Relaxed structures from a DFT study of these cases:
- an O vacancy with added N near the interface of amorphous HfO2 on amorphous InGa3Zn2O8
- an O vacancy near the interface of amorphous HfO2 on amorphous InGa3Zn2O8

They can include metastable forms and reference structures, such as a clean host or a free molecule. Learned potentials proposed many of the starting structures, and made any amorphous part.

A periodic cell (Ga30Hf40In10NO159Zn20, charge -1), relaxed in r2SCAN:
260
Lattice="11 0 0 0 11 0 0 0 25.96" pbc="T T T"
O 6.259 8.336 0.021
Ga 0.828 4.794 0.224
O 0.59 1.302 0.387
Ga 1.79 9.313 0.563
O 4.256 10.968 0.675
O 4.487 5.707 0.756
O 0.527 7.998 0.799
O 3.437 8.429 0.925
Zn 4.734 1.871 0.993
O 10.236 5.791 0.975
In 9.674 2.423 1.088
O 7.646 9.938 1.336
Zn 7.233 0.836 1.707
O 1.809 5.497 1.688
O 7.162 5.85 1.72
Zn 7.069 7.95 1.798
In 9.753 9.815 1.818
O 1.011 10.34 1.929
Ga 1.374 1.292 2.122
O 6.191 2.613 2.139
Zn 5.689 4.565 2.115
Ga 4.492 9.764 2.102
O 3.134 2.023 2.188
Ga 0.482 6.762 2.272
O 9.038 7.786 2.326
O 0.572 3.046 2.361
O 9.313 0.847 2.464
Ga 8.873 5.592 2.545
In 3.444 6.774 2.471
O 8.87 3.706 2.574
Zn 2.627 3.841 2.707
O 5.234 8.082 2.864
O 5.746 0.062 3.005
O 1.672 7.851 3.17
O 4.215 4.927 3.392
O 3.319 10.154 3.473
Zn 7.521 2.843 3.64
O 10.566 5.799 3.575
Zn 4.015 0.998 3.72
Ga 1.47 9.667 3.723
Ga 0.162 4.075 3.872
O 1.159 0.772 4.044
O 10.3 9.66 3.978
O 8.149 6.091 4.285
In 10.077 0.82 4.496
In 9.079 7.967 4.493
Ga 6.764 10.7 4.48
O 1.886 4.305 4.561
Ga 5.483 7.913 4.71
O 7.129 8.933 4.688
O 8.009 1.077 4.896
O 3.478 6.96 4.876
O 10.266 2.981 5.037
O 6.524 3.643 5.032
Ga 3.431 5.116 5.164
O 3.641 1.958 5.286
Ga 7.214 5.217 5.567
O 1.638 9.396 5.592
O 5.91 6.487 5.749
O 5.895 0.329 5.968
In 1.878 1.204 6.046
Zn 5.005 2.967 6.135
Ga 2.808 8.126 6.115
O 4.619 8.771 6.304
O 10.831 0.347 6.534
O 9.778 7.935 6.453
Zn 0.058 9.347 6.734
Ga 7.469 1.254 6.762
Ga 10.468 3.467 6.797
O 4.026 4.603 6.835
Ga 4.797 10.449 7.099
O 8.011 5.199 7.25
O 10.626 5.219 7.249
O 3.088 0.03 7.44
O 1.035 2.639 7.351
Zn 5.693 7.318 7.426
O 9.083 2.402 7.515
O 6.278 2.46 7.504
Ga 9.169 6.633 7.608
O 2.138 7.557 7.729
O 8.344 10.82 7.653
Ga 9.921 0.752 8.148
Zn 1.005 6.009 8.216
O 7.454 7.68 8.236
O 0.573 9.812 8.644
O 5.808 10.393 8.609
In 7.664 3.68 8.77
Ga 4.218 4.757 8.754
Ga 7.517 9.5 8.773
O 4.607 6.832 8.921
Zn 1.81 2.663 9.032
Ga 2.318 10.404 8.993
Zn 5.504 1.64 9.134
O 3.799 2.947 9.137
O 10.288 6.959 9.178
O 5.978 4.763 9.496
O 2.454 5.563 9.527
Ga 2.939 7.521 9.478
O 7.348 1.849 9.734
O 10.117 1.062 9.946
O 3.526 9.297 9.882
O 2.03 0.854 10.027
Ga 10.794 8.75 9.963
O 9.018 9.378 9.952
In 6.432 6.718 10.178
O 8.787 4.405 10.396
O 6.524 8.912 10.504
O 1.405 7.855 10.614
Ga 9.66 5.971 10.67
Ga 5.07 10.052 10.732
O 4.935 0.855 10.768
O 1.347 3.247 10.823
Ga 8.482 1.159 10.909
Zn 0.573 0.386 11.169
In 3.404 2.155 11.221
O 8.266 6.992 11.248
Ga 1.97 5.018 11.315
O 0.087 5.352 11.649
Ga 8.117 8.917 11.588
O 3.626 4.197 11.675
O 10.981 9.591 11.785
O 5.204 6.806 11.911
In 10.631 3.113 12.1
O 8.061 10.797 12.099
O 8.76 2.341 12.249
Zn 7.949 4.078 12.312
Ga 4.872 5.146 12.549
Ga 1.127 8.161 12.488
O 5.218 9.929 12.689
O 2.109 6.353 12.816
O 2.95 1.013 12.878
O 0.185 1.17 12.9
O 6.269 4.136 13.082
Zn 5.858 8.06 13.255
O 7.713 8.578 13.373
Zn 9.934 10.654 13.36
O 10.667 7.486 13.455
O 1.097 3.624 13.622
O 9.425 4.644 13.581
Zn 3.542 10.269 13.588
Hf 6.738 0.136 13.912
Hf 0.249 5.566 13.854
O 2.292 8.708 13.891
Hf 1.74 1.808 14.245
O 4.22 5.2 14.325
Zn 9.045 7.709 14.524
N 5.757 1.771 14.665
Hf 3.19 6.91 14.666
O 8.48 10.916 14.815
O 4.987 7.792 14.935
O 0.051 10.39 15.011
Hf 5.497 3.785 15.071
O 9.093 2.438 15.227
O 1.669 5.738 15.358
O 5.718 10.296 15.431
O 2.923 10.904 15.362
O 3.192 2.667 15.516
O 10.136 5.982 15.62
Hf 8.994 4.274 15.722
O 7.069 4.962 15.655
O 0.734 1.673 15.991
Hf 9.829 0.833 16.078
Hf 4.559 0.937 16.142
O 7.959 7.87 16.103
Hf 1.454 9.49 16.109
O 2.701 7.776 16.544
Hf 6.101 8.629 16.569
O 10.973 8.076 16.778
O 10.97 4.003 16.959
O 5.346 3.766 17.111
Hf 0.669 6.162 17.081
Hf 1.826 2.947 17.209
O 5.365 6.994 17.563
O 9.895 10.323 17.559
O 5.874 1.048 17.677
O 8.424 4.222 17.678
Hf 6.752 5.433 17.822
Hf 9.097 8.411 17.764
O 2.005 10.169 17.844
O 3.416 1.775 17.918
O 9.456 1.76 17.916
O 2.145 4.816 18.045
O 4.848 9.541 18.041
O 7.368 9.506 18
Hf 3.582 7.978 18.461
O 0.979 1.879 18.742
O 8.139 6.741 18.66
Hf 10.036 3.561 18.831
Hf 5.197 2.7 18.868
O 10.689 5.686 18.866
O 1.582 7.451 18.98
Hf 9.951 0.355 19.281
Hf 6.31 10.798 19.262
Hf 2.551 0.454 19.352
O 6.007 4.619 19.482
O 10.065 8.33 19.572
O 3.775 6.393 19.73
O 6.846 1.973 19.84
O 4.528 0.841 20.034
Hf 1.708 5.564 19.954
O 3.113 9.349 20.104
O 8.788 4.433 20.205
O 0.67 10.716 20.178
O 8.264 10.708 20.152
O 0.62 3.901 20.389
Hf 9.386 6.4 20.409
O 9.733 2.031 20.505
O 4.07 3.359 20.459
Hf 0.889 8.705 20.533
O 6.054 9.647 21
O 2.271 1.525 21.203
Hf 4.688 5.228 21.207
Hf 7.597 3.165 21.267
O 0.345 6.724 21.272
O 7.993 7.6 21.316
Hf 0.468 2.255 21.523
O 2.593 5.516 21.78
Hf 8.038 9.536 21.834
Hf 4.274 8.959 21.884
O 10.201 9.41 21.943
Hf 4.136 1.931 22.02
O 6.595 4.816 21.997
O 5.23 7.097 22.049
O 2.205 8.369 22.183
O 9.088 5.618 22.436
O 6.16 2.071 22.512
O 4.138 10.882 22.535
O 4.191 3.912 22.924
Hf 7.193 6.585 22.938
O 8.631 2.76 22.976
O 0.404 3.423 23.143
Hf 1.567 6.683 23.096
O 0.356 0.881 23.251
O 7.185 8.611 23.529
O 8.611 10.697 23.503
Hf 10.598 10.097 23.746
Hf 9.588 4.342 23.895
O 3.12 1.659 24.041
O 0.248 8.14 23.968
O 4.238 8.863 24.029
Hf 7.052 2.145 24.398
O 3.06 6.312 24.424
O 0.268 5.736 24.541
O 5.761 5.897 24.486
Hf 3.876 10.806 24.568
O 6.022 0.248 24.683
Hf 1.214 2.136 24.66
O 8.467 6.446 24.714
Hf 4.093 4.431 24.799
O 1.885 10.236 24.959
O 7.985 3.853 25.112
Hf 7.447 9.908 25.163
O 5.374 2.953 25.402
Hf 10.141 7.306 25.416
Hf 4.608 7.398 25.366
O 10.629 3.457 25.538
O 2.285 3.773 25.493
O 9.555 9.364 25.532
Zn 7.163 5.422 25.831
O 8.159 1.22 25.887

A periodic cell (Ga30Hf40In10NO159Zn20, charge +4, net moment 1 μB), relaxed in r2SCAN:
260
Lattice="11 0 0 0 11 0 0 0 25.96" pbc="T T T"
O 6.37 8.353 0.038
Ga 0.877 4.785 0.269
O 0.628 1.29 0.377
Ga 1.847 9.304 0.569
O 4.561 5.7 0.742
O 4.316 10.956 0.659
O 0.521 8.044 0.86
O 3.495 8.424 0.903
Zn 4.772 1.867 0.988
O 10.289 5.799 0.992
In 9.735 2.41 1.1
O 7.663 9.95 1.322
Zn 7.256 0.838 1.725
O 1.878 5.494 1.704
O 7.215 5.836 1.714
Zn 7.107 7.903 1.801
In 9.863 9.783 1.808
O 1.106 10.352 1.93
Ga 1.439 1.292 2.118
O 6.257 2.579 2.142
Zn 5.769 4.537 2.149
Ga 4.539 9.752 2.095
O 3.191 2.019 2.172
Ga 0.574 6.757 2.303
O 9.006 7.815 2.288
O 9.322 0.798 2.432
O 0.62 3.047 2.351
Ga 8.937 5.559 2.536
In 3.522 6.748 2.484
O 8.902 3.68 2.563
Zn 2.702 3.821 2.743
O 5.287 8.069 2.851
O 5.825 0.052 2.971
O 1.775 7.861 3.151
O 4.295 4.895 3.399
O 3.412 10.159 3.494
O 10.616 5.804 3.575
Zn 4.1 1.005 3.708
Zn 7.595 2.806 3.673
Ga 1.561 9.667 3.728
Ga 0.23 4.075 3.88
O 10.352 9.618 3.949
O 1.206 0.759 4.027
O 8.186 6.07 4.247
In 10.115 0.784 4.47
In 9.089 7.952 4.476
Ga 6.785 10.651 4.48
O 1.948 4.294 4.578
Ga 5.487 7.892 4.722
O 7.14 8.89 4.688
O 8.04 1.012 4.892
O 3.527 6.918 4.865
O 10.312 2.954 5.004
O 6.61 3.583 5.077
O 3.702 2.021 5.225
Ga 3.519 5.072 5.194
Ga 7.236 5.209 5.516
O 1.684 9.344 5.586
O 5.915 6.442 5.725
O 5.898 0.26 5.968
In 1.938 1.261 5.984
Ga 2.821 8.05 6.114
Zn 5.074 2.922 6.162
O 9.769 7.914 6.433
O 4.63 8.706 6.363
O 10.863 0.306 6.466
Ga 7.469 1.167 6.741
Zn 0.071 9.299 6.652
Ga 10.498 3.413 6.771
O 4.104 4.551 6.883
Ga 4.783 10.403 7.122
O 7.96 5.241 7.236
O 1.061 2.603 7.343
O 10.568 5.153 7.281
O 3.089 0.082 7.379
Zn 5.694 7.223 7.431
O 9.103 2.331 7.47
O 6.309 2.364 7.553
Ga 9.162 6.638 7.603
O 2.113 7.427 7.691
O 8.337 10.799 7.729
Ga 9.992 0.657 8.074
Zn 0.99 5.901 8.206
O 7.434 7.666 8.248
In 7.748 3.64 8.574
O 0.471 9.825 8.604
O 5.801 10.461 8.652
Ga 4.248 4.683 8.815
Ga 7.484 9.46 8.805
Ga 2.248 10.374 8.86
Zn 1.832 2.634 9.028
O 4.631 6.649 8.956
Zn 5.459 1.572 9.211
O 3.828 2.896 9.219
O 10.278 6.954 9.167
Ga 2.898 7.432 9.431
O 3.526 9.205 9.501
O 2.429 5.507 9.572
O 6.112 4.605 9.708
O 10.111 1.08 9.87
O 2.037 0.772 10
O 7.241 2.04 9.951
Ga 10.772 8.72 9.955
O 8.999 9.399 10.026
In 6.415 6.675 10.222
O 8.925 4.261 10.318
O 6.476 8.875 10.508
Ga 9.641 5.934 10.633
O 1.399 7.898 10.619
Ga 4.903 9.928 10.622
Ga 8.505 1.008 10.732
O 1.242 3.194 10.78
O 4.891 0.753 10.908
Zn 0.569 0.398 11.133
O 8.265 6.943 11.198
In 3.299 2.032 11.303
Zn 7.138 3.629 11.305
Ga 1.936 4.913 11.341
O 0.077 5.385 11.648
Ga 8.055 8.862 11.605
O 3.547 4.058 11.776
In 10.386 3.267 11.927
O 0.006 9.597 11.86
O 5.406 6.476 12.046
O 8.034 10.834 12.072
O 8.475 2.346 12.187
O 4.446 9.264 12.297
Ga 1.096 8.083 12.503
O 10.815 1.249 12.693
Ga 4.849 4.889 12.668
O 2.163 6.334 12.841
O 2.57 1.002 12.976
O 6.13 3.534 13.02
Zn 5.754 8.076 13.148
O 7.646 8.465 13.342
Zn 9.938 10.532 13.252
O 10.57 7.398 13.405
Zn 3.455 10.335 13.416
Hf 7.45 1.355 13.547
O 1.125 3.635 13.469
O 9.573 4.425 13.674
Hf 0.279 5.537 13.862
N 5.348 0.966 14.133
O 2.004 8.564 14.122
Hf 1.183 1.818 14.197
Zn 8.913 7.485 14.436
O 4.471 5.202 14.486
O 8.485 0.044 14.639
Hf 3.213 6.881 14.689
O 4.871 1.718 15.012
O 4.978 7.99 14.951
O 7.64 2.605 15.115
O 0.282 10.848 15.121
Hf 5.965 3.942 15.195
O 10.374 2.305 15.268
O 3.248 10.408 15.304
O 1.722 5.676 15.367
Hf 9.214 4.046 15.676
O 7.293 5.247 15.669
O 10.165 5.884 15.664
O 2.345 2.022 15.883
Hf 1.504 9.458 16.028
Hf 9.627 0.712 16.129
O 8.056 7.969 16.091
Hf 6.144 8.525 16.531
O 2.688 7.691 16.621
O 0.018 8.118 16.736
Hf 3.929 0.488 16.791
O 0.031 3.958 17.037
O 5.465 3.835 17.103
Hf 0.727 6.211 17.077
Hf 1.789 3.041 17.487
O 5.723 1.026 17.649
O 8.486 4.199 17.614
O 5.504 7.049 17.62
O 4.739 9.619 17.607
O 10.064 10.328 17.562
O 2.265 10.529 17.667
Hf 9.132 8.452 17.784
O 9.315 1.751 17.864
Hf 6.922 5.46 17.892
O 7.378 9.606 17.944
O 2.242 4.928 18.062
O 3.374 1.945 18.251
Hf 3.619 7.964 18.483
O 0.783 1.787 18.697
O 8.22 6.8 18.664
Hf 5.268 2.761 18.883
Hf 10.006 3.579 18.864
O 10.737 5.71 18.861
O 1.637 7.526 19.013
Hf 10.074 0.438 19.259
Hf 6.462 10.935 19.324
O 6.077 4.649 19.495
Hf 2.618 0.452 19.599
O 10.11 8.348 19.588
O 3.836 6.416 19.739
O 6.933 1.992 19.795
Hf 1.754 5.614 19.987
O 3.254 9.411 20.018
O 4.627 0.842 20.101
O 8.778 4.486 20.177
O 0.755 10.683 20.175
O 8.391 10.751 20.153
O 0.718 3.88 20.29
Hf 9.453 6.422 20.442
O 9.753 2.093 20.511
O 4.194 3.372 20.516
Hf 0.884 8.696 20.609
O 6.151 9.687 20.953
O 2.292 1.63 21.231
Hf 7.652 3.186 21.309
Hf 4.746 5.249 21.257
O 0.395 6.717 21.301
O 8.062 7.619 21.317
Hf 0.465 2.341 21.594
O 2.648 5.525 21.794
Hf 8.141 9.554 21.834
Hf 4.372 8.974 21.895
O 6.654 4.825 22.023
O 5.316 7.123 22.046
O 10.297 9.405 21.977
Hf 4.208 1.98 22.094
O 2.31 8.359 22.136
O 9.149 5.614 22.422
O 6.231 2.088 22.502
O 4.152 10.897 22.523
Hf 7.265 6.598 22.946
O 8.692 2.798 22.996
O 4.258 3.947 22.965
Hf 1.644 6.694 23.143
O 0.408 0.927 23.248
O 0.46 3.507 23.159
O 7.268 8.631 23.522
O 8.697 10.723 23.494
Hf 10.698 10.118 23.794
Hf 9.624 4.394 23.956
O 0.338 8.154 23.996
O 4.338 8.872 24.019
O 3.177 1.673 24.058
Hf 7.093 2.145 24.415
O 3.139 6.342 24.441
O 5.841 5.926 24.486
O 6.062 0.258 24.636
O 0.337 5.756 24.577
Hf 3.909 10.805 24.573
Hf 1.267 2.163 24.684
O 8.553 6.389 24.708
Hf 4.151 4.448 24.861
O 1.914 10.222 24.945
Hf 7.513 9.948 25.122
O 8.054 3.81 25.182
O 5.434 2.95 25.406
Hf 10.2 7.312 25.436
Hf 4.683 7.412 25.374
O 10.683 3.458 25.548
O 2.339 3.786 25.509
O 9.608 9.383 25.532
Zn 7.204 5.396 25.832
O 8.166 1.151 25.908

A periodic cell (Ga30Hf40In10NO159Zn20, charge +2, net moment 1 μB), relaxed in r2SCAN:
260
Lattice="11 0 0 0 11 0 0 0 25.96" pbc="T T T"
O 6.34 8.354 0.011
Ga 0.886 4.801 0.254
O 0.651 1.296 0.365
Ga 1.848 9.313 0.562
O 4.546 5.703 0.741
O 4.296 10.959 0.663
O 0.616 7.97 0.789
O 3.495 8.431 0.917
Zn 4.789 1.858 1.001
O 10.294 5.79 0.971
In 9.728 2.43 1.086
O 7.712 9.938 1.339
Zn 7.295 0.832 1.729
O 1.866 5.483 1.72
O 7.207 5.852 1.724
Zn 7.116 7.951 1.807
In 9.809 9.814 1.832
O 1.054 10.333 1.921
Ga 1.424 1.282 2.113
O 6.248 2.594 2.145
Zn 5.757 4.55 2.132
Ga 4.528 9.751 2.103
O 3.18 2.008 2.172
O 0.617 3.036 2.347
Ga 0.536 6.76 2.289
O 9.097 7.776 2.306
O 9.357 0.853 2.454
Ga 8.925 5.582 2.533
In 3.493 6.751 2.486
O 8.91 3.699 2.564
Zn 2.688 3.814 2.732
O 5.261 8.061 2.865
O 5.788 0.038 2.981
O 1.73 7.854 3.164
O 4.278 4.891 3.399
O 3.367 10.152 3.479
Zn 7.582 2.822 3.644
O 10.612 5.786 3.576
Zn 4.081 0.993 3.702
Ga 1.526 9.662 3.728
Ga 0.212 4.062 3.865
O 1.199 0.756 4.031
O 10.333 9.644 3.982
O 8.184 6.07 4.265
In 10.105 0.801 4.478
In 9.098 7.948 4.473
Ga 6.773 10.642 4.464
O 1.932 4.256 4.585
Ga 5.487 7.883 4.719
O 7.138 8.881 4.684
O 8.027 0.998 4.899
O 3.496 6.897 4.869
O 10.297 2.954 5.009
O 6.622 3.57 5.088
O 3.706 2.006 5.23
Ga 3.495 5.053 5.187
Ga 7.229 5.205 5.521
O 1.663 9.336 5.591
O 5.899 6.432 5.726
O 5.89 0.238 5.966
In 1.931 1.274 5.979
Ga 2.796 8.037 6.107
Zn 5.073 2.921 6.155
O 9.754 7.913 6.443
O 4.61 8.693 6.356
O 10.858 0.319 6.487
Ga 7.451 1.148 6.734
Zn 0.05 9.308 6.654
Ga 10.485 3.415 6.771
O 4.095 4.542 6.88
Ga 4.765 10.39 7.113
O 7.941 5.237 7.248
O 1.064 2.629 7.331
O 10.548 5.155 7.277
O 3.073 0.075 7.373
Zn 5.674 7.216 7.43
O 9.096 2.331 7.479
O 6.298 2.348 7.553
Ga 9.142 6.637 7.609
O 2.095 7.415 7.689
O 8.324 10.791 7.736
Ga 9.969 0.659 8.087
Zn 0.968 5.893 8.212
O 7.413 7.662 8.248
In 7.729 3.628 8.583
O 0.46 9.806 8.612
O 5.785 10.447 8.641
Ga 4.234 4.671 8.814
Ga 7.467 9.453 8.815
Ga 2.231 10.368 8.854
Zn 1.805 2.631 9.028
O 4.611 6.642 8.953
Zn 5.453 1.541 9.205
O 3.813 2.881 9.206
O 10.261 6.941 9.175
Ga 2.877 7.419 9.429
O 3.508 9.193 9.487
O 2.408 5.494 9.565
O 6.089 4.595 9.699
O 10.094 1.063 9.884
O 7.228 2.018 9.949
O 2.023 0.771 9.986
Ga 10.765 8.709 9.97
O 8.987 9.369 10.032
In 6.387 6.663 10.228
O 8.902 4.251 10.319
O 6.457 8.873 10.51
Ga 9.618 5.922 10.642
O 1.39 7.881 10.625
Ga 4.864 9.905 10.636
Ga 8.493 1.01 10.767
O 1.225 3.188 10.779
O 4.865 0.735 10.896
Zn 0.573 0.395 11.139
O 8.234 6.926 11.199
In 3.296 2.056 11.279
Zn 7.124 3.603 11.326
Ga 1.917 4.909 11.347
O 0.056 5.367 11.641
Ga 8.035 8.849 11.617
O 3.55 4.082 11.744
O 0.021 9.595 11.864
In 10.361 3.254 11.951
O 5.346 6.498 12.031
O 8.061 10.799 12.089
O 8.444 2.328 12.198
O 4.383 9.276 12.309
Ga 1.107 8.088 12.521
O 10.821 1.241 12.698
Ga 4.828 4.908 12.686
O 2.146 6.319 12.835
O 2.614 1.075 12.974
O 6.125 3.589 13.017
Zn 5.699 8.09 13.137
O 7.599 8.436 13.344
Zn 9.969 10.517 13.278
O 10.529 7.385 13.356
O 1.107 3.639 13.458
Zn 3.896 10.658 13.482
Hf 7.459 1.281 13.613
O 9.558 4.428 13.672
Hf 0.264 5.541 13.86
N 5.432 0.875 14.134
Hf 1.206 1.818 14.193
O 1.928 8.47 14.193
Zn 8.896 7.476 14.428
O 4.444 5.169 14.506
Hf 3.196 6.874 14.709
O 8.515 10.962 14.685
O 4.964 7.972 14.952
O 4.983 1.723 15.099
O 7.678 2.569 15.136
O 0.294 10.862 15.121
Hf 5.915 3.842 15.185
O 10.385 2.314 15.267
O 3.204 10.425 15.275
O 1.708 5.651 15.37
Hf 9.192 4.044 15.674
O 7.274 5.17 15.666
O 10.154 5.887 15.656
O 2.355 2.059 15.875
Hf 1.529 9.472 16.01
Hf 9.642 0.724 16.136
O 8.052 7.942 16.093
Hf 6.142 8.534 16.514
O 2.683 7.673 16.637
Hf 3.968 0.551 16.712
O 0.008 8.117 16.745
O 0.038 3.966 17.041
O 5.444 3.838 17.117
Hf 0.719 6.218 17.069
Hf 1.801 3.059 17.489
O 4.739 9.628 17.545
O 8.498 4.202 17.628
O 5.509 7.064 17.616
O 10.063 10.331 17.565
O 5.747 1.026 17.677
O 2.29 10.552 17.652
Hf 9.132 8.448 17.779
O 9.321 1.754 17.878
Hf 6.917 5.455 17.851
O 7.38 9.602 17.946
O 2.249 4.948 18.058
O 3.398 1.952 18.23
Hf 3.635 7.983 18.473
O 0.791 1.797 18.681
O 8.221 6.79 18.657
Hf 5.286 2.765 18.888
Hf 10.022 3.577 18.864
O 10.747 5.721 18.861
O 1.65 7.553 19.029
Hf 10.094 0.437 19.261
Hf 6.487 10.949 19.33
O 6.098 4.659 19.485
Hf 2.658 0.441 19.56
O 10.104 8.35 19.587
O 3.849 6.426 19.728
O 6.959 2.005 19.804
Hf 1.764 5.635 19.977
O 3.321 9.428 20.003
O 4.653 0.863 20.108
O 0.789 10.678 20.149
O 8.807 4.478 20.191
O 8.41 10.758 20.157
O 0.746 3.886 20.275
Hf 9.448 6.423 20.437
O 9.787 2.088 20.516
O 4.204 3.385 20.509
Hf 0.869 8.702 20.613
O 6.17 9.702 20.964
O 2.316 1.621 21.209
Hf 4.758 5.259 21.245
Hf 7.659 3.198 21.321
O 0.392 6.717 21.298
O 8.071 7.631 21.322
Hf 0.501 2.348 21.582
O 2.659 5.536 21.781
Hf 4.386 8.983 21.893
Hf 8.146 9.566 21.853
O 6.66 4.837 22.019
O 5.326 7.133 22.041
O 10.305 9.432 21.966
Hf 4.224 1.983 22.086
O 2.32 8.367 22.111
O 9.147 5.624 22.422
O 6.244 2.089 22.505
O 4.177 10.905 22.525
O 8.706 2.807 22.998
O 4.267 3.953 22.955
Hf 7.271 6.614 22.957
O 0.477 3.514 23.146
Hf 1.657 6.701 23.135
O 0.426 0.934 23.237
O 7.284 8.638 23.528
O 8.713 10.72 23.509
Hf 10.706 10.132 23.794
O 3.188 1.677 24.049
Hf 9.632 4.407 23.953
O 0.338 8.161 23.962
O 4.32 8.875 24.014
Hf 7.117 2.155 24.432
O 3.141 6.338 24.425
O 5.84 5.927 24.485
O 0.344 5.76 24.554
Hf 3.927 10.811 24.575
O 6.076 0.258 24.665
Hf 1.281 2.172 24.677
O 8.562 6.407 24.706
Hf 4.167 4.454 24.854
O 1.922 10.23 24.939
O 8.053 3.846 25.166
Hf 7.524 9.946 25.178
O 5.439 2.953 25.411
Hf 10.22 7.327 25.426
Hf 4.686 7.423 25.384
O 10.696 3.463 25.536
O 2.349 3.796 25.502
O 9.644 9.381 25.536
Zn 7.215 5.431 25.841
O 8.215 1.194 25.876
